Relaxed structures from a DFT study of the Si-terminated fluorite CoSi2(111) / 8.2 B atoms per nm² / Si-terminated fluorite CoSi2(111) junction

They can include metastable forms and reference structures, such as a clean host or a free molecule. Learned potentials proposed many of the starting structures, and made any amorphous part.

The stack (B5Co40Si80), relaxed in r2SCAN under constraints:
125
Lattice="6.5102 0 0 -3.2551 9.3966 0 0 0 38" pbc="T T F"
Si 2.17 0 6.5
Si 5.425 1.879 6.5
Si 2.17 3.759 6.5
Si -1.085 5.638 6.5
Si 2.17 7.517 6.5
Co 0 0 7.267
Co 3.255 1.879 7.267
Co 0 3.759 7.267
Co 3.255 5.638 7.267
Co 0 7.517 7.267
Si 4.34 0 8.034
Si 1.085 1.879 8.034
Si 4.34 3.759 8.034
Si 1.085 5.638 8.034
Si -2.17 7.517 8.034
Si 0 0 9.569
Si 3.255 1.879 9.569
Si 0 3.759 9.569
Si 3.255 5.638 9.569
Si 0 7.517 9.569
Co 4.34 0 10.336
Co 1.085 1.879 10.336
Co 4.34 3.759 10.336
Co 1.085 5.638 10.336
Co -2.17 7.517 10.336
Si 2.17 0 11.103
Si 5.425 1.879 11.103
Si 2.17 3.759 11.103
Si -1.085 5.638 11.103
Si 2.17 7.517 11.103
Si 1.086 1.897 12.644
Si 4.335 3.753 12.643
Si 1.08 5.639 12.642
Si -2.165 7.521 12.636
Si 1.095 9.394 12.637
Co 2.169 0.013 13.393
Co 5.424 1.879 13.405
Co 2.173 3.775 13.425
Co -1.103 5.629 13.411
Co 2.188 7.511 13.418
Si 0 7.524 14.095
Si 0.006 0.008 14.181
Si 3.256 1.889 14.174
Si -0.006 3.75 14.175
Si 3.247 5.638 14.228
Si 2.198 0.039 15.665
Si 5.413 1.856 15.682
Si 2.161 3.764 15.7
Si -1.116 5.625 15.672
Si 2.2 7.541 15.695
Co 0.024 7.523 16.332
Co 3.249 1.888 16.539
Co -0.016 3.731 16.528
Co 0.021 0.013 16.551
Co 3.261 5.644 16.671
Si 0.961 5.646 17.112
Si -2.05 7.599 17.117
Si 1.09 1.886 17.246
Si 4.37 3.701 17.248
Si 1.069 9.363 17.249
B 0.029 0.09 18.455
B 3.236 1.885 18.455
B -0.073 3.667 18.455
B 2.43 5.518 18.455
B 3.913 6.195 18.455
Si 1.091 1.885 19.664
Si 4.37 3.699 19.662
Si 1.07 9.361 19.661
Si 0.961 5.644 19.798
Si -2.049 7.597 19.794
Co 3.262 5.643 20.239
Co 0.022 0.012 20.358
Co 3.249 1.887 20.371
Co -0.015 3.73 20.382
Co 0.025 7.521 20.578
Si 2.199 0.037 21.244
Si 5.414 1.854 21.228
Si 2.162 3.762 21.21
Si -1.115 5.623 21.238
Si 2.201 7.54 21.215
Si 0.008 0.006 22.729
Si 3.258 1.887 22.735
Si -0.005 3.747 22.735
Si 3.248 5.636 22.682
Si 0.002 7.521 22.814
Co 2.171 0.011 23.517
Co 5.425 1.876 23.505
Co 2.174 3.772 23.484
Co -1.102 5.626 23.499
Co 2.189 7.508 23.492
Si 1.088 1.894 24.265
Si 4.336 3.75 24.267
Si 1.082 5.636 24.268
Si -2.163 7.519 24.274
Si 1.096 9.391 24.273
Si 5.427 1.875 25.806
Si 2.172 3.754 25.806
Si -1.083 5.634 25.806
Si 2.172 7.513 25.806
Si -1.083 9.392 25.806
Co 1.087 1.875 26.573
Co 4.342 3.754 26.573
Co 1.087 5.634 26.573
Co -2.168 7.513 26.573
Co 1.087 9.392 26.573
Si 3.257 1.875 27.341
Si 0.002 3.754 27.341
Si 3.257 5.634 27.341
Si 0.002 7.513 27.341
Si -3.253 9.392 27.341
Si 1.087 1.875 28.875
Si 4.342 3.754 28.875
Si 1.087 5.634 28.875
Si -2.168 7.513 28.875
Si 1.087 9.392 28.875
Co 3.257 1.875 29.642
Co 0.002 3.754 29.642
Co 3.257 5.634 29.642
Co 0.002 7.513 29.642
Co -3.253 9.392 29.642
Si 5.427 1.875 30.41
Si 2.172 3.754 30.41
Si -1.083 5.634 30.41
Si 2.172 7.513 30.41
Si -1.083 9.392 30.41

The stack (B5Co40Si80), relaxed in r2SCAN under constraints:
125
Lattice="6.5102 0 0 -3.2551 9.3966 0 0 0 38" pbc="T T F"
Si 2.17 0 6.5
Si 5.425 1.879 6.5
Si 2.17 3.759 6.5
Si -1.085 5.638 6.5
Si 2.17 7.517 6.5
Co 0 0 7.267
Co 3.255 1.879 7.267
Co 0 3.759 7.267
Co 3.255 5.638 7.267
Co 0 7.517 7.267
Si 4.34 0 8.034
Si 1.085 1.879 8.034
Si 4.34 3.759 8.034
Si 1.085 5.638 8.034
Si -2.17 7.517 8.034
Si 0 0 9.569
Si 3.255 1.879 9.569
Si 0 3.759 9.569
Si 3.255 5.638 9.569
Si 0 7.517 9.569
Co 4.34 0 10.336
Co 1.085 1.879 10.336
Co 4.34 3.759 10.336
Co 1.085 5.638 10.336
Co -2.17 7.517 10.336
Si 2.17 0 11.103
Si 5.425 1.879 11.103
Si 2.17 3.759 11.103
Si -1.085 5.638 11.103
Si 2.17 7.517 11.103
Si 1.091 1.889 12.643
Si 4.344 3.777 12.641
Si 1.08 5.643 12.643
Si -2.173 7.522 12.643
Si 1.089 9.39 12.642
Co 2.174 -0.001 13.396
Co 5.422 1.885 13.387
Co 2.176 3.776 13.413
Co -1.091 5.66 13.426
Co 2.17 7.506 13.416
Si 6.506 0 14.15
Si 3.248 1.885 14.147
Si -0.005 3.772 14.153
Si 3.262 5.646 14.203
Si 0.008 7.525 14.198
Si 5.397 1.891 15.641
Si 2.16 3.795 15.695
Si -1.07 5.684 15.733
Si 2.184 7.498 15.714
Si -1.097 9.365 15.668
Co 3.223 1.868 16.471
Co -0.015 3.78 16.474
Co 3.278 5.637 16.503
Co 3.251 9.39 16.473
Co 0.035 7.554 16.569
Si 1 1.887 17.085
Si 4.386 0.007 17.243
Si 4.368 3.785 17.263
Si 1.095 5.626 17.259
Si -2.156 7.54 17.277
B 6.371 0.336 18.392
B -0.135 3.43 18.386
B 0.118 7.559 18.467
Si 3.115 1.886 18.569
B 0.454 1.887 19.092
Si 4.568 0.015 19.746
Si 1.308 5.607 19.661
Si -1.963 7.586 19.683
Si 4.558 3.758 19.753
B 1.63 1.888 20.223
Co 0.263 0.196 20.339
Co 0.266 3.586 20.327
Co 0.231 7.532 20.375
Co 3.497 5.656 20.452
Co 3.531 1.867 20.629
Si 2.386 3.763 21.247
Si -0.804 5.603 21.161
Si 2.432 7.57 21.173
Si 2.377 0.004 21.276
Si 5.629 1.894 21.367
Si 0.257 0.022 22.747
Si 0.259 3.761 22.738
Si 3.504 5.655 22.741
Si 0.249 7.52 22.739
Si 3.523 1.89 22.896
Co 2.417 3.794 23.527
Co -0.831 5.632 23.47
Co 2.432 7.541 23.476
Co -0.839 9.386 23.545
Co 5.705 1.893 23.587
Si 1.358 1.892 24.308
Si 4.595 3.785 24.304
Si 1.338 5.674 24.288
Si -1.915 7.5 24.29
Si 1.342 9.391 24.301
Si 2.425 0.007 25.835
Si 5.68 1.886 25.835
Si 2.425 3.765 25.835
Si -0.83 5.644 25.835
Si 2.425 7.524 25.835
Co 4.595 0.007 26.602
Co 1.34 1.886 26.602
Co 4.595 3.765 26.602
Co 1.34 5.644 26.602
Co -1.915 7.524 26.602
Si 0.255 0.007 27.369
Si 3.51 1.886 27.369
Si 0.255 3.765 27.369
Si 3.51 5.644 27.369
Si 0.255 7.524 27.369
Si 4.595 0.007 28.903
Si 1.34 1.886 28.903
Si 4.595 3.765 28.903
Si 1.34 5.644 28.903
Si -1.915 7.524 28.903
Co 0.255 0.007 29.671
Co 3.51 1.886 29.671
Co 0.255 3.765 29.671
Co 3.51 5.644 29.671
Co 0.255 7.524 29.671
Si 2.425 0.007 30.438
Si 5.68 1.886 30.438
Si 2.425 3.765 30.438
Si -0.83 5.644 30.438
Si 2.425 7.524 30.438

The stack (B5Co40Si80), relaxed in r2SCAN under constraints:
125
Lattice="6.5102 0 0 -3.2551 9.3966 0 0 0 38" pbc="T T F"
Si 2.17 0 6.5
Si 5.425 1.879 6.5
Si 2.17 3.759 6.5
Si -1.085 5.638 6.5
Si 2.17 7.517 6.5
Co 0 0 7.267
Co 3.255 1.879 7.267
Co 0 3.759 7.267
Co 3.255 5.638 7.267
Co 0 7.517 7.267
Si 4.34 0 8.034
Si 1.085 1.879 8.034
Si 4.34 3.759 8.034
Si 1.085 5.638 8.034
Si -2.17 7.517 8.034
Si 0 0 9.569
Si 3.255 1.879 9.569
Si 0 3.759 9.569
Si 3.255 5.638 9.569
Si 0 7.517 9.569
Co 4.34 0 10.336
Co 1.085 1.879 10.336
Co 4.34 3.759 10.336
Co 1.085 5.638 10.336
Co -2.17 7.517 10.336
Si 2.17 0 11.103
Si 5.425 1.879 11.103
Si 2.17 3.759 11.103
Si -1.085 5.638 11.103
Si 2.17 7.517 11.103
Si 1.095 1.886 12.641
Si 4.341 3.754 12.635
Si 1.083 5.646 12.642
Si -2.172 7.533 12.647
Si 1.089 9.389 12.648
Co 2.176 0.009 13.409
Co 5.426 1.87 13.399
Co 2.182 3.772 13.42
Co -1.103 5.645 13.39
Co 2.175 7.514 13.42
Si -0.002 3.758 14.1
Si 0.006 0 14.184
Si 3.264 1.887 14.186
Si 3.246 5.644 14.222
Si -0.002 7.523 14.176
Si -1.106 5.625 15.64
Si 2.197 0.028 15.696
Si 5.435 1.85 15.693
Si 2.218 3.763 15.72
Si 2.144 7.524 15.708
Co 0.028 3.742 16.331
Co 0.018 0.001 16.537
Co 3.282 1.89 16.547
Co -0.012 7.504 16.489
Co 3.268 5.662 16.633
Si -2.124 7.589 17.144
Si 1.085 1.92 17.241
Si 4.47 3.735 17.222
Si 0.962 5.602 17.178
Si 1.091 9.38 17.256
B 2.598 5.641 18.45
B -0.658 6.762 18.45
B 3.285 1.873 18.45
B 4.321 5.774 18.45
B -3.225 9.387 18.45
Si 1.092 9.378 19.644
Si 1.085 1.918 19.659
Si 4.47 3.733 19.678
Si 0.963 5.601 19.722
Si -2.124 7.587 19.757
Co 3.268 5.66 20.267
Co 0.019 -0.001 20.364
Co 3.283 1.888 20.353
Co -0.012 7.502 20.411
Co 0.029 3.74 20.568
Si 2.198 0.026 21.204
Si 5.436 1.847 21.207
Si 2.219 3.76 21.18
Si 2.145 7.521 21.193
Si -1.105 5.623 21.26
Si 3.266 1.883 22.714
Si 3.248 5.64 22.679
Si 0 7.52 22.724
Si -3.246 9.394 22.717
Si 0.001 3.755 22.799
Co 2.179 0.006 23.492
Co 5.429 1.867 23.501
Co 2.184 3.768 23.48
Co -1.1 5.642 23.51
Co 2.178 7.51 23.481
Si 1.098 1.883 24.259
Si 4.344 3.75 24.265
Si 1.086 5.642 24.258
Si -2.169 7.529 24.253
Si 1.092 9.385 24.252
Si 5.43 1.875 25.797
Si 2.175 3.754 25.797
Si -1.08 5.633 25.797
Si 2.175 7.512 25.797
Si -1.08 9.392 25.797
Co 1.09 1.875 26.564
Co 4.345 3.754 26.564
Co 1.09 5.633 26.564
Co -2.165 7.512 26.564
Co 1.09 9.392 26.564
Si 3.26 1.875 27.331
Si 0.005 3.754 27.331
Si 3.26 5.633 27.331
Si 0.005 7.512 27.331
Si -3.251 9.392 27.331
Si 1.09 1.875 28.866
Si 4.345 3.754 28.866
Si 1.09 5.633 28.866
Si -2.165 7.512 28.866
Si 1.09 9.392 28.866
Co 3.26 1.875 29.633
Co 0.005 3.754 29.633
Co 3.26 5.633 29.633
Co 0.005 7.512 29.633
Co -3.25 9.392 29.633
Si 5.43 1.875 30.4
Si 2.175 3.754 30.4
Si -1.08 5.633 30.4
Si 2.175 7.512 30.4
Si -1.08 9.392 30.4

The stack (B5Co41Si82), relaxed in r2SCAN under constraints:
128
Lattice="6.5102 0 0 -3.2551 9.3966 0 0 0 38" pbc="T T F"
Si 2.17 0 6.5
Si 5.425 1.879 6.5
Si 2.17 3.759 6.5
Si -1.085 5.638 6.5
Si 2.17 7.517 6.5
Co 0 0 7.267
Co 3.255 1.879 7.267
Co 0 3.759 7.267
Co 3.255 5.638 7.267
Co 0 7.517 7.267
Si 4.34 0 8.034
Si 1.085 1.879 8.034
Si 4.34 3.759 8.034
Si 1.085 5.638 8.034
Si -2.17 7.517 8.034
Si 0 0 9.569
Si 3.255 1.879 9.569
Si 0 3.759 9.569
Si 3.255 5.638 9.569
Si 0 7.517 9.569
Co 4.34 0 10.336
Co 1.085 1.879 10.336
Co 4.34 3.759 10.336
Co 1.085 5.638 10.336
Co -2.17 7.517 10.336
Si 2.17 0 11.103
Si 5.425 1.879 11.103
Si 2.17 3.759 11.103
Si -1.085 5.638 11.103
Si 2.17 7.517 11.103
Si 1.107 1.865 12.64
Si 4.347 3.762 12.627
Si 1.081 5.639 12.63
Si -2.193 7.519 12.638
Si 1.086 9.376 12.636
Co 5.431 1.865 13.378
Co 2.185 3.77 13.409
Co -1.096 5.657 13.413
Co -1.076 9.369 13.439
Co 2.148 7.502 13.457
Si 3.255 1.868 14.142
Si -0.002 3.753 14.111
Si 3.249 5.646 14.218
Si 3.255 9.387 14.165
Si -0.002 7.51 14.25
Si 5.418 1.871 15.617
Si -1.108 5.663 15.614
Si 2.184 3.782 15.656
Si 2.137 7.507 15.732
Si -1.079 9.338 15.713
Co -0.007 3.743 16.411
Co 3.273 1.849 16.481
Co 3.23 9.394 16.496
Co 3.252 5.668 16.703
Co -0.013 7.469 16.754
Si 1.08 1.91 17.062
Si 4.304 3.673 17.121
Si 1.139 5.573 17.187
Si 4.353 0.012 17.253
Si -2.242 7.602 17.359
Co -1.067 5.442 17.884
Si 2.923 1.898 18.641
Si 0.14 0.407 18.655
Si 0.079 3.634 18.675
B 3.37 5.579 18.719
B -0.796 7.257 18.735
B 0.742 8.103 18.743
B -1.66 8.619 19.598
B 3.079 0.1 19.689
Si 2.18 7.51 20.005
Si 2.162 3.784 20.067
Si -1.134 5.608 20.115
Si 5.495 1.935 20.185
Co -0.115 7.658 20.603
Co 3.197 5.648 20.696
Co 3.326 1.907 20.769
Co 3.265 9.363 20.787
Co 0.019 3.809 20.889
Si 1.041 5.75 21.547
Si 4.351 0.021 21.565
Si 1.129 1.88 21.605
Si 4.314 3.801 21.611
Si -2.214 7.514 21.572
Si -0.038 7.583 23.026
Si -0.004 0.048 23.097
Si 3.243 1.917 23.095
Si 3.216 5.665 23.076
Si -0.011 3.785 23.153
Co 4.317 0.031 23.843
Co 1.047 5.715 23.831
Co -2.195 7.545 23.839
Co 1.081 1.915 23.891
Co 4.315 3.804 23.871
Si 2.153 0.023 24.628
Si 5.402 1.909 24.632
Si 2.141 3.822 24.631
Si -1.11 5.682 24.628
Si 2.152 7.561 24.627
Si 4.316 0.038 26.165
Si 1.061 1.918 26.165
Si 4.316 3.797 26.165
Si 1.061 5.676 26.165
Si -2.194 7.556 26.165
Co 2.146 0.038 26.932
Co 5.401 1.918 26.932
Co 2.146 3.797 26.932
Co -1.109 5.676 26.932
Co 2.146 7.556 26.932
Si 6.486 0.038 27.699
Si 3.231 1.918 27.699
Si -0.024 3.797 27.699
Si 3.231 5.676 27.699
Si -0.024 7.556 27.699
Si 2.146 0.038 29.234
Si 5.401 1.918 29.234
Si 2.146 3.797 29.234
Si -1.109 5.676 29.234
Si 2.146 7.556 29.234
Co 6.486 0.038 30.001
Co 3.231 1.918 30.001
Co -0.024 3.797 30.001
Co 3.231 5.676 30.001
Co -0.024 7.556 30.001
Si 4.316 0.038 30.768
Si 1.061 1.918 30.768
Si 4.316 3.797 30.768
Si 1.061 5.676 30.768
Si -2.194 7.556 30.768

The stack (B5Co41Si82), relaxed in r2SCAN under constraints:
128
Lattice="6.5102 0 0 -3.2551 9.3966 0 0 0 38" pbc="T T F"
Si 2.17 0 6.5
Si 5.425 1.879 6.5
Si 2.17 3.759 6.5
Si -1.085 5.638 6.5
Si 2.17 7.517 6.5
Co 0 0 7.267
Co 3.255 1.879 7.267
Co 0 3.759 7.267
Co 3.255 5.638 7.267
Co 0 7.517 7.267
Si 4.34 0 8.034
Si 1.085 1.879 8.034
Si 4.34 3.759 8.034
Si 1.085 5.638 8.034
Si -2.17 7.517 8.034
Si 0 0 9.569
Si 3.255 1.879 9.569
Si 0 3.759 9.569
Si 3.255 5.638 9.569
Si 0 7.517 9.569
Co 4.34 0 10.336
Co 1.085 1.879 10.336
Co 4.34 3.759 10.336
Co 1.085 5.638 10.336
Co -2.17 7.517 10.336
Si 2.17 0 11.103
Si 5.425 1.879 11.103
Si 2.17 3.759 11.103
Si -1.085 5.638 11.103
Si 2.17 7.517 11.103
Si 1.097 1.87 12.631
Si 4.359 3.773 12.638
Si 1.086 5.655 12.634
Si -2.195 7.509 12.632
Si 1.079 9.392 12.63
Co 5.438 1.871 13.391
Co 2.176 3.773 13.381
Co -1.073 5.659 13.437
Co -1.097 9.364 13.411
Co 2.148 7.531 13.464
Si 3.245 1.877 14.118
Si 0.009 3.762 14.15
Si 3.256 5.644 14.161
Si -0.007 7.521 14.231
Si 3.249 9.395 14.201
Si 5.416 1.882 15.618
Si 2.164 3.764 15.625
Si -1.104 9.372 15.648
Si -1.062 5.648 15.694
Si 2.135 7.524 15.727
Co 3.193 1.868 16.402
Co 0.013 3.787 16.505
Co 3.27 5.646 16.508
Co -0.001 0.002 16.647
Co -0.003 7.564 16.799
Si 4.338 0.112 17.137
Si 1.097 1.889 17.096
Si 4.306 3.674 17.131
Si 1.087 5.601 17.249
Si -2.209 7.536 17.172
B 5.888 0.739 18.628
B 2.42 1.147 18.63
Co 4.214 1.815 18.628
Si -0.346 3.102 18.628
Si 3.308 5.553 18.628
B 0.386 7.012 18.628
B -0.787 8.306 18.628
B -2.291 9.323 18.628
Si 1.087 5.6 20.007
Si 4.338 0.111 20.118
Si 4.305 3.673 20.125
Si -2.21 7.535 20.083
Si 1.095 1.887 20.161
Co -0.003 7.563 20.457
Co 6.508 0.001 20.609
Co 3.27 5.645 20.748
Co 0.012 3.786 20.751
Co 3.193 1.866 20.853
Si 2.134 7.523 21.529
Si 5.415 1.88 21.638
Si 2.164 3.762 21.631
Si -1.062 5.647 21.562
Si -1.105 9.37 21.608
Si -0.008 7.518 23.025
Si 3.244 1.874 23.137
Si 0.008 3.759 23.106
Si 3.255 5.641 23.095
Si 3.248 9.392 23.054
Co -1.074 5.656 23.819
Co 2.147 7.528 23.792
Co -1.097 9.361 23.844
Co 5.437 1.867 23.865
Co 2.175 3.77 23.875
Si 1.096 1.867 24.625
Si 4.358 3.769 24.618
Si 1.086 5.651 24.622
Si -2.196 7.505 24.624
Si 1.078 9.389 24.626
Si 5.424 1.874 26.152
Si 2.169 3.753 26.152
Si -1.086 5.632 26.152
Si 2.169 7.512 26.152
Si -1.086 9.391 26.152
Co 1.084 1.874 26.92
Co 4.339 3.753 26.92
Co 1.084 5.632 26.92
Co -2.171 7.512 26.92
Co 1.084 9.391 26.92
Si 3.254 1.874 27.687
Si -0.001 3.753 27.687
Si 3.254 5.632 27.687
Si -0.001 7.512 27.687
Si 3.254 9.391 27.687
Si 1.084 1.874 29.221
Si 4.339 3.753 29.221
Si 1.084 5.632 29.221
Si -2.171 7.512 29.221
Si 1.084 9.391 29.221
Co 3.254 1.874 29.989
Co -0.001 3.753 29.989
Co 3.254 5.632 29.989
Co -0.001 7.512 29.989
Co 3.254 9.391 29.989
Si 5.424 1.874 30.756
Si 2.169 3.753 30.756
Si -1.086 5.632 30.756
Si 2.169 7.512 30.756
Si -1.086 9.391 30.756

One of the parted halves (BCo20Si40), relaxed in r2SCAN with the first 30 atoms held:
61
Lattice="6.5102 0 0 -3.2551 9.3966 0 0 0 38" pbc="T T F"
Si 2.17 0 6.5
Si 5.425 1.879 6.5
Si 2.17 3.759 6.5
Si -1.085 5.638 6.5
Si 2.17 7.517 6.5
Co 0 0 7.267
Co 3.255 1.879 7.267
Co 0 3.759 7.267
Co 3.255 5.638 7.267
Co 0 7.517 7.267
Si 4.34 0 8.034
Si 1.085 1.879 8.034
Si 4.34 3.759 8.034
Si 1.085 5.638 8.034
Si -2.17 7.517 8.034
Si 0 0 9.569
Si 3.255 1.879 9.569
Si 0 3.759 9.569
Si 3.255 5.638 9.569
Si 0 7.517 9.569
Co 4.34 0 10.336
Co 1.085 1.879 10.336
Co 4.34 3.759 10.336
Co 1.085 5.638 10.336
Co -2.17 7.517 10.336
Si 2.17 0 11.103
Si 5.425 1.879 11.103
Si 2.17 3.759 11.103
Si -1.085 5.638 11.103
Si 2.17 7.517 11.103
Si 4.321 0.021 12.632
Si 1.066 5.621 12.632
Si -2.17 7.519 12.624
Si 1.092 1.885 12.657
Si 4.346 3.756 12.657
Co 2.156 7.52 13.318
Co 5.426 1.878 13.426
Co 2.171 3.765 13.426
Co -1.093 5.65 13.437
Co -1.093 9.389 13.438
Si 0.001 0.013 14.184
Si 3.25 1.88 14.205
Si -0.005 3.764 14.205
Si 3.255 5.632 14.184
Si -0.027 7.52 14.202
Si 2.15 7.521 15.415
Si 5.414 1.851 15.727
Si 2.158 3.79 15.727
Si -1.095 5.662 15.739
Si -1.093 9.378 15.739
Co 3.225 1.892 16.515
Co -0.033 3.752 16.515
Co 3.199 5.766 16.562
Co 0.125 7.521 16.609
Co 3.201 9.276 16.559
Si 1.048 1.86 17.12
Si 4.3 3.792 17.12
Si 4.314 0.072 17.236
Si 1.057 5.573 17.234
Si -2.069 7.521 17.217
B 2.192 7.521 17.379

One of the parted halves (B4Co20Si40), relaxed in r2SCAN with the first 30 atoms held:
64
Lattice="6.5102 0 0 -3.2551 9.3966 0 0 0 38" pbc="T T F"
Si 5.427 1.876 25.776
Si 2.172 3.755 25.776
Si -1.083 5.634 25.776
Si 2.172 7.514 25.776
Si -1.083 9.393 25.776
Co 1.087 1.876 26.543
Co 4.342 3.755 26.543
Co 1.087 5.634 26.543
Co -2.169 7.514 26.543
Co 1.087 9.393 26.543
Si 3.257 1.876 27.31
Si 0.002 3.755 27.31
Si 3.257 5.634 27.31
Si 0.002 7.514 27.31
Si -3.254 9.393 27.31
Si 1.087 1.876 28.845
Si 4.342 3.755 28.845
Si 1.087 5.634 28.845
Si -2.169 7.514 28.845
Si 1.087 9.393 28.845
Co 3.257 1.876 29.612
Co 0.002 3.755 29.612
Co 3.257 5.634 29.612
Co 0.002 7.514 29.612
Co -3.254 9.393 29.612
Si 5.427 1.876 30.379
Si 2.172 3.755 30.379
Si -1.083 5.634 30.379
Si 2.172 7.514 30.379
Si -1.083 9.393 30.379
Si -0.921 8.79 18.399
B 2.153 4.299 19.22
B 1.733 2.738 19.437
B 1.705 1.032 19.459
B 0.299 1.892 19.712
Si 0.99 5.818 19.69
Si 4.352 3.748 19.79
Si -2.211 7.4 19.767
Si 1.124 9.387 19.795
Co 0.075 0.059 20.282
Co 0.062 3.729 20.269
Co 3.214 5.582 20.342
Co -0.024 7.552 20.414
Co 3.291 1.861 20.478
Si 5.405 1.883 21.204
Si -1.078 5.616 21.155
Si 2.188 7.539 21.151
Si -1.059 9.363 21.249
Si 2.204 3.728 21.307
Si 0.008 0 22.677
Si 0.004 3.769 22.674
Si 3.255 5.645 22.704
Si 0.003 7.509 22.73
Si 3.253 1.872 22.772
Co 5.445 1.882 23.441
Co -1.089 5.628 23.44
Co 2.183 7.524 23.437
Co 2.162 0.003 23.485
Co 2.161 3.765 23.487
Si -2.167 7.506 24.237
Si 1.098 9.394 24.244
Si 1.082 1.882 24.259
Si 4.347 3.755 24.251
Si 1.081 5.651 24.252

One of the parted halves (B5Co20Si40), relaxed in r2SCAN with the first 30 atoms held:
65
Lattice="6.5102 0 0 -3.2551 9.3966 0 0 0 38" pbc="T T F"
Si 5.427 1.876 25.776
Si 2.172 3.755 25.776
Si -1.083 5.634 25.776
Si 2.172 7.514 25.776
Si -1.083 9.393 25.776
Co 1.087 1.876 26.543
Co 4.342 3.755 26.543
Co 1.087 5.634 26.543
Co -2.169 7.514 26.543
Co 1.087 9.393 26.543
Si 3.257 1.876 27.31
Si 0.002 3.755 27.31
Si 3.257 5.634 27.31
Si 0.002 7.514 27.31
Si -3.254 9.393 27.31
Si 1.087 1.876 28.845
Si 4.342 3.755 28.845
Si 1.087 5.634 28.845
Si -2.169 7.514 28.845
Si 1.087 9.393 28.845
Co 3.257 1.876 29.612
Co 0.002 3.755 29.612
Co 3.257 5.634 29.612
Co 0.002 7.514 29.612
Co -3.254 9.393 29.612
Si 5.427 1.876 30.379
Si 2.172 3.755 30.379
Si -1.083 5.634 30.379
Si 2.172 7.514 30.379
Si -1.083 9.393 30.379
Si -1.517 6.493 18.698
Si 2.037 0.903 18.785
B 1.957 4.396 19.208
B 1.72 2.804 19.324
B -1.589 8.442 19.38
Si 0.808 5.86 19.516
Si 4.377 0.01 19.817
Si 4.437 3.722 19.788
B 3.622 7.514 19.798
B 0.494 1.828 19.885
Co 3.305 5.629 20.179
Co -3.188 9.391 20.328
Co 3.331 1.879 20.433
Co 0.127 3.704 20.367
Co -0.052 7.576 20.413
Si 5.454 1.856 21.238
Si 2.323 3.761 21.244
Si -1.066 5.587 21.196
Si 2.109 7.476 21.167
Si 2.218 0.043 21.269
Si 0.024 3.752 22.708
Si 3.258 5.655 22.669
Si -0.031 7.516 22.73
Si 3.257 9.385 22.708
Si 3.266 1.876 22.762
Co -1.099 5.626 23.441
Co 2.164 7.505 23.424
Co 2.162 0.003 23.494
Co 5.447 1.876 23.472
Co 2.185 3.779 23.456
Si -2.183 7.508 24.243
Si 1.095 9.384 24.248
Si 1.094 1.897 24.251
Si 4.352 3.752 24.256
Si 1.074 5.643 24.25

One of the parted halves (BCo20Si39), relaxed in r2SCAN with the first 30 atoms held:
60
Lattice="6.5102 0 0 -3.2551 9.3966 0 0 0 38" pbc="T T F"
Si 2.17 0 6.5
Si 5.425 1.879 6.5
Si 2.17 3.759 6.5
Si -1.085 5.638 6.5
Si 2.17 7.517 6.5
Co 0 0 7.267
Co 3.255 1.879 7.267
Co 0 3.759 7.267
Co 3.255 5.638 7.267
Co 0 7.517 7.267
Si 4.34 0 8.034
Si 1.085 1.879 8.034
Si 4.34 3.759 8.034
Si 1.085 5.638 8.034
Si -2.17 7.517 8.034
Si 0 0 9.569
Si 3.255 1.879 9.569
Si 0 3.759 9.569
Si 3.255 5.638 9.569
Si 0 7.517 9.569
Co 4.34 0 10.336
Co 1.085 1.879 10.336
Co 4.34 3.759 10.336
Co 1.085 5.638 10.336
Co -2.17 7.517 10.336
Si 2.17 0 11.103
Si 5.425 1.879 11.103
Si 2.17 3.759 11.103
Si -1.085 5.638 11.103
Si 2.17 7.517 11.103
Si 4.345 0.011 12.649
Si 1.09 1.873 12.649
Si 4.337 3.759 12.645
Si 1.078 5.64 12.643
Si -2.173 7.522 12.644
Co 5.43 1.892 13.411
Co 2.172 3.758 13.398
Co -1.1 5.641 13.405
Co 2.172 7.525 13.398
Co -1.08 9.389 13.411
Si 0.003 0.005 14.145
Si 3.258 1.88 14.146
Si 0.003 3.769 14.141
Si 3.242 5.641 14.135
Si 0.004 7.514 14.142
Si 5.444 1.909 15.711
Si 2.161 3.767 15.697
Si -1.115 5.639 15.697
Si 2.162 7.512 15.695
Si -1.065 9.368 15.71
Co 0.008 0.007 16.428
Co 3.263 1.874 16.427
Co 0.04 3.867 16.437
Co 3.153 5.64 16.425
Co 0.042 7.41 16.437
B 1.096 5.642 16.489
Si 1.077 1.897 17.065
Si 4.346 3.761 17.058
Si -2.162 7.519 17.06
Si 1.078 9.386 17.065

One of the parted halves (B4Co20Si41), relaxed in r2SCAN with the first 30 atoms held:
65
Lattice="6.5102 0 0 -3.2551 9.3966 0 0 0 38" pbc="T T F"
Si 5.427 1.876 25.776
Si 2.172 3.755 25.776
Si -1.083 5.634 25.776
Si 2.172 7.514 25.776
Si -1.083 9.393 25.776
Co 1.087 1.876 26.543
Co 4.342 3.755 26.543
Co 1.087 5.634 26.543
Co -2.169 7.514 26.543
Co 1.087 9.393 26.543
Si 3.257 1.876 27.31
Si 0.002 3.755 27.31
Si 3.257 5.634 27.31
Si 0.002 7.514 27.31
Si -3.254 9.393 27.31
Si 1.087 1.876 28.845
Si 4.342 3.755 28.845
Si 1.087 5.634 28.845
Si -2.169 7.514 28.845
Si 1.087 9.393 28.845
Co 3.257 1.876 29.612
Co 0.002 3.755 29.612
Co 3.257 5.634 29.612
Co 0.002 7.514 29.612
Co -3.254 9.393 29.612
Si 5.427 1.876 30.379
Si 2.172 3.755 30.379
Si -1.083 5.634 30.379
Si 2.172 7.514 30.379
Si -1.083 9.393 30.379
Si 4.183 1.521 18.274
B 0.874 3.002 18.265
B 2.388 2.382 18.449
B -0.715 2.913 18.427
Si 1.77 8.458 18.628
Si 4.314 3.768 19.664
Si 1.201 5.666 19.751
Si -2.163 7.514 19.79
Si 0.999 1.739 19.861
B 4.286 0.257 20.069
Co 0.012 3.763 20.24
Co 0.133 7.614 20.293
Co 3.192 1.9 20.394
Co 3.328 5.601 20.441
Co 3.157 9.319 20.47
Si -0.997 5.672 21.142
Si 5.35 1.855 21.21
Si 2.139 3.763 21.213
Si -1.053 9.358 21.172
Si 2.219 7.428 21.271
Si 3.228 1.894 22.737
Si -0.007 3.762 22.651
Si 3.275 5.619 22.733
Si 0.014 7.526 22.675
Si 3.249 9.386 22.753
Co -1.061 5.642 23.444
Co 5.422 1.892 23.462
Co 2.151 3.767 23.484
Co 2.164 7.508 23.502
Co -1.084 9.395 23.458
Si 4.34 0.006 24.241
Si 1.081 1.876 24.238
Si 4.344 3.773 24.238
Si 1.081 5.636 24.245
Si -2.158 7.511 24.234
